Relaxed structures: P-6m2 WC(10-10) on Pmn21 Ag3PS4(010)

12 cells of WC(10-10) on 2 of Ag3PS4(010), with [2-423] along [001]; the film is strained by +3.0% and −3.6% in the plane and +0.2% along its normal. The learned potential PET-MAD placed the film on the substrate, for up to three pairs of terminations. DFT then relaxed up to 6 Å on each side of the interface, with the rest of the substrate held and the rest of the film rigid, and the same atoms of each slab alone.

The interface (48 Ag, 60 C, 16 P, 64 S and 60 W atoms), relaxed in r2SCAN+rVV10:
248
Lattice="6.4887 0 0 0 15.1142 0 0 0 51.2" pbc="T T F"
S 6.057 2.116 6.543
S 6.057 5.45 6.55
S 6.057 9.674 6.543
S 6.057 13.007 6.55
Ag 3.854 1.743 7.521
Ag 3.85 5.804 7.532
Ag 3.854 9.3 7.521
Ag 3.85 13.361 7.532
P 0.174 3.782 7.585
S 2.227 3.775 7.585
P 0.174 11.339 7.585
S 2.227 11.332 7.585
Ag 6.319 0.006 8.004
Ag 6.319 7.563 8.004
S 2.489 0 8.594
S 2.489 7.557 8.594
S 5.776 3.778 9.479
S 5.776 11.335 9.479
Ag 3.12 3.776 9.98
Ag 3.12 11.333 9.98
P 3.419 0 10.44
P 3.419 7.557 10.44
S 5.467 7.554 10.418
S 5.467 15.111 10.418
Ag 0.328 2.185 11.091
Ag 0.328 5.371 11.092
Ag 0.328 9.742 11.091
Ag 0.328 12.928 11.092
S 2.776 1.675 11.449
S 2.776 5.882 11.449
S 2.776 9.232 11.449
S 2.776 13.439 11.449
S 6.021 2.103 13.578
S 6.021 5.454 13.578
S 6.021 9.661 13.578
S 6.021 13.011 13.578
Ag 3.581 1.687 13.896
Ag 3.581 5.87 13.896
Ag 3.581 9.244 13.896
Ag 3.581 13.428 13.896
P 0.167 3.778 14.602
S 2.207 3.778 14.62
P 0.167 11.336 14.602
S 2.207 11.336 14.62
Ag 6.468 0 14.938
Ag 6.468 7.557 14.938
S 2.545 0 15.417
S 2.545 7.557 15.417
S 5.789 3.778 16.464
S 5.789 11.336 16.464
Ag 3.223 3.778 16.943
Ag 3.223 11.336 16.943
P 3.411 0 17.279
S 5.451 0 17.262
P 3.411 7.557 17.279
S 5.451 7.557 17.262
Ag 0.337 2.092 17.986
Ag 0.337 5.465 17.986
Ag 0.337 9.649 17.986
Ag 0.337 13.022 17.986
S 2.776 1.675 18.304
S 2.776 5.882 18.304
S 2.776 9.232 18.304
S 2.776 13.439 18.304
S 6.021 2.103 20.432
S 6.021 5.454 20.432
S 6.021 9.661 20.432
S 6.021 13.011 20.432
Ag 3.581 1.687 20.75
Ag 3.581 5.87 20.75
Ag 3.581 9.244 20.75
Ag 3.581 13.428 20.75
P 0.167 3.778 21.457
S 2.207 3.778 21.474
P 0.167 11.336 21.457
S 2.207 11.336 21.474
Ag 6.468 0 21.793
Ag 6.468 7.557 21.793
S 2.545 0 22.272
S 2.545 7.557 22.272
S 5.789 3.778 23.319
S 5.789 11.336 23.319
Ag 3.223 3.778 23.798
Ag 3.223 11.336 23.798
P 3.411 0 24.134
S 5.451 0 24.117
P 3.411 7.557 24.134
S 5.451 7.557 24.117
Ag 0.337 2.092 24.84
Ag 0.337 5.465 24.84
Ag 0.337 9.649 24.84
Ag 0.337 13.022 24.84
S 2.776 1.675 25.159
S 2.776 5.882 25.159
S 2.776 9.232 25.159
S 2.776 13.439 25.159
S 6.021 2.103 27.287
S 6.021 5.454 27.287
S 6.021 9.661 27.287
S 6.021 13.011 27.287
Ag 3.594 9.331 27.519
Ag 3.547 5.815 27.599
Ag 3.487 1.465 27.799
Ag 3.612 13.706 27.818
S 2.255 11.369 28.223
P 0.159 3.762 28.305
P 0.215 11.348 28.306
S 2.206 3.755 28.381
Ag 0.26 7.566 28.382
Ag 6.467 0.007 28.673
S 2.788 7.674 29.165
S 2.322 15.072 29.464
S 5.679 3.751 30.138
S 5.985 11.167 30.244
Ag 3.547 12 30.314
Ag 3.185 4.241 30.697
S 5.862 7.342 30.759
P 3.9 7.725 30.873
S 5.102 0.047 30.951
P 3.18 0.2 31.808
S 2.364 2.147 31.866
Ag 6.091 2.056 32.028
Ag 0.322 4.943 31.988
S 2.637 6.37 31.984
Ag 0.599 9.342 31.978
S 3.462 9.511 31.987
Ag 5.723 12.995 32.042
S 2.137 13.251 32.001
C 3.36 0.267 33.675
C 3.859 9.165 33.724
C 2.267 12.953 33.746
C 2.825 6.613 33.751
C 4.476 2.844 33.918
C 1.723 4.154 33.907
C 5.503 5.394 33.909
C 0.107 7.91 33.921
C 1.186 10.425 33.922
C 4.964 11.676 33.898
C 0.602 1.566 33.992
C 6.066 14.164 33.966
W 2.545 2.229 34.468
W 5.228 0.962 34.584
W 6.326 3.471 34.609
W 3.648 4.721 34.57
W 0.902 5.98 34.585
W 4.727 7.244 34.559
W 1.968 8.517 34.582
W 5.792 9.782 34.574
W 3.073 11.043 34.562
W 0.359 12.288 34.602
W 4.181 13.538 34.593
W 1.435 14.817 34.596
C 2.003 0.965 36.236
C 3.075 3.471 36.245
C 4.15 6.005 36.249
C 5.227 8.523 36.248
C 5.773 2.217 36.283
C 0.369 4.744 36.278
C 1.455 7.261 36.252
C 2.536 9.776 36.254
C 6.317 11.035 36.27
C 3.605 12.296 36.255
C 0.919 13.553 36.268
C 4.694 14.817 36.262
W 0.105 0.329 37.091
W 3.88 1.593 37.087
W 1.189 2.847 37.087
W 4.961 4.112 37.092
W 2.265 5.368 37.091
W 6.04 6.635 37.089
W 3.343 7.89 37.08
W 0.636 9.147 37.086
W 4.42 10.412 37.09
W 1.725 11.662 37.094
W 5.506 12.928 37.095
W 2.804 14.186 37.087
C 3.345 0.331 38.77
C 0.641 1.59 38.77
C 4.426 2.85 38.77
C 1.723 4.109 38.77
C 5.508 5.369 38.77
C 2.804 6.628 38.77
C 0.101 7.888 38.77
C 3.886 9.147 38.77
C 1.182 10.407 38.77
C 4.967 11.666 38.77
C 2.263 12.926 38.77
C 6.049 14.185 38.77
W 5.235 0.963 39.605
W 2.531 2.223 39.605
W 6.317 3.482 39.605
W 3.613 4.742 39.605
W 0.909 6.001 39.605
W 4.694 7.261 39.605
W 1.991 8.52 39.605
W 5.776 9.78 39.605
W 3.072 11.039 39.605
W 0.369 12.299 39.605
W 4.154 13.558 39.605
W 1.45 14.818 39.605
C 1.99 0.962 41.29
C 5.775 2.222 41.29
C 3.071 3.481 41.29
C 0.368 4.741 41.29
C 4.153 6 41.29
C 1.449 7.26 41.29
C 5.234 8.519 41.29
C 2.531 9.779 41.29
C 6.316 11.038 41.29
C 3.612 12.298 41.29
C 0.908 13.557 41.29
C 4.694 14.817 41.29
W 0.097 0.336 42.141
W 3.882 1.595 42.141
W 1.179 2.854 42.141
W 4.964 4.114 42.141
W 2.26 5.374 42.141
W 6.045 6.633 42.141
W 3.342 7.893 42.141
W 0.638 9.152 42.141
W 4.423 10.412 42.141
W 1.719 11.671 42.141
W 5.505 12.931 42.141
W 2.801 14.19 42.141
C 3.337 0.335 43.851
C 0.633 1.594 43.851
C 4.418 2.854 43.851
C 1.714 4.113 43.851
C 5.5 5.373 43.851
C 2.796 6.632 43.851
C 0.092 7.892 43.851
C 3.877 9.151 43.851
C 1.174 10.411 43.851
C 4.959 11.67 43.851
C 2.255 12.93 43.851
C 6.04 14.189 43.851
W 5.23 0.967 44.577
W 2.527 2.226 44.577
W 6.312 3.486 44.577
W 3.608 4.745 44.577
W 0.904 6.005 44.577
W 4.689 7.264 44.577
W 1.986 8.524 44.577
W 5.771 9.783 44.577
W 3.067 11.043 44.577
W 0.364 12.302 44.577
W 4.149 13.562 44.577
W 1.445 14.821 44.577

The strained slab of P-6m2 WC(10-10) alone (60 C and 60 W atoms), relaxed in r2SCAN+rVV10:
120
Lattice="6.4887 0 0 0 15.1142 0 0 0 24" pbc="T T F"
C 3.315 0.348 6.654
C 0.611 1.607 6.654
C 4.396 2.867 6.654
C 1.692 4.126 6.654
C 5.478 5.386 6.654
C 2.774 6.645 6.654
C 0.07 7.905 6.654
C 3.855 9.164 6.654
C 1.152 10.424 6.654
C 4.937 11.683 6.654
C 2.233 12.943 6.654
C 6.018 14.202 6.654
W 5.207 0.978 7.273
W 2.503 2.237 7.273
W 6.288 3.497 7.273
W 3.585 4.756 7.273
W 0.881 6.016 7.273
W 4.666 7.275 7.273
W 1.963 8.535 7.273
W 5.748 9.794 7.273
W 3.044 11.054 7.273
W 0.34 12.313 7.273
W 4.125 13.573 7.273
W 1.422 14.832 7.273
C 1.963 0.978 8.99
C 5.748 2.237 8.99
C 3.044 3.497 8.99
C 0.341 4.756 8.99
C 4.126 6.016 8.99
C 1.422 7.275 8.99
C 5.207 8.535 8.99
C 2.504 9.794 8.99
C 6.289 11.054 8.99
C 3.585 12.313 8.99
C 0.881 13.573 8.99
C 4.667 14.832 8.99
W 0.071 0.348 9.815
W 3.856 1.607 9.815
W 1.152 2.867 9.815
W 4.937 4.126 9.815
W 2.233 5.386 9.815
W 6.018 6.645 9.815
W 3.315 7.905 9.815
W 0.611 9.165 9.815
W 4.396 10.424 9.815
W 1.693 11.683 9.815
W 5.478 12.943 9.815
W 2.774 14.202 9.815
C 3.316 0.347 11.497
C 0.612 1.606 11.497
C 4.397 2.866 11.497
C 1.694 4.125 11.497
C 5.479 5.385 11.497
C 2.775 6.644 11.497
C 0.071 7.904 11.497
C 3.857 9.163 11.497
C 1.153 10.423 11.497
C 4.938 11.682 11.497
C 2.234 12.942 11.497
C 6.019 14.201 11.497
W 5.206 0.979 12.333
W 2.502 2.239 12.333
W 6.287 3.498 12.333
W 3.584 4.758 12.333
W 0.88 6.017 12.333
W 4.665 7.277 12.333
W 1.962 8.536 12.333
W 5.747 9.796 12.333
W 3.043 11.056 12.333
W 0.339 12.315 12.333
W 4.125 13.574 12.333
W 1.421 14.834 12.333
C 1.961 0.978 14.017
C 5.746 2.238 14.017
C 3.042 3.497 14.017
C 0.339 4.757 14.017
C 4.124 6.016 14.017
C 1.42 7.276 14.017
C 5.205 8.535 14.017
C 2.501 9.795 14.017
C 6.287 11.054 14.017
C 3.583 12.314 14.017
C 0.879 13.573 14.017
C 4.664 14.833 14.017
W 0.068 0.352 14.868
W 3.853 1.611 14.868
W 1.149 2.871 14.868
W 4.934 4.13 14.868
W 2.231 5.39 14.868
W 6.016 6.649 14.868
W 3.312 7.909 14.868
W 0.609 9.168 14.868
W 4.394 10.428 14.868
W 1.69 11.687 14.868
W 5.475 12.947 14.868
W 2.772 14.206 14.868
C 3.307 0.351 16.578
C 0.604 1.61 16.578
C 4.389 2.87 16.578
C 1.685 4.129 16.578
C 5.47 5.389 16.578
C 2.767 6.648 16.578
C 0.063 7.908 16.578
C 3.848 9.167 16.578
C 1.145 10.427 16.578
C 4.93 11.687 16.578
C 2.226 12.946 16.578
C 6.011 14.205 16.578
W 5.201 0.983 17.304
W 2.497 2.242 17.304
W 6.282 3.502 17.304
W 3.579 4.761 17.304
W 0.875 6.021 17.304
W 4.66 7.28 17.304
W 1.957 8.54 17.304
W 5.742 9.799 17.304
W 3.038 11.059 17.304
W 0.335 12.318 17.304
W 4.12 13.578 17.304
W 1.416 14.837 17.304
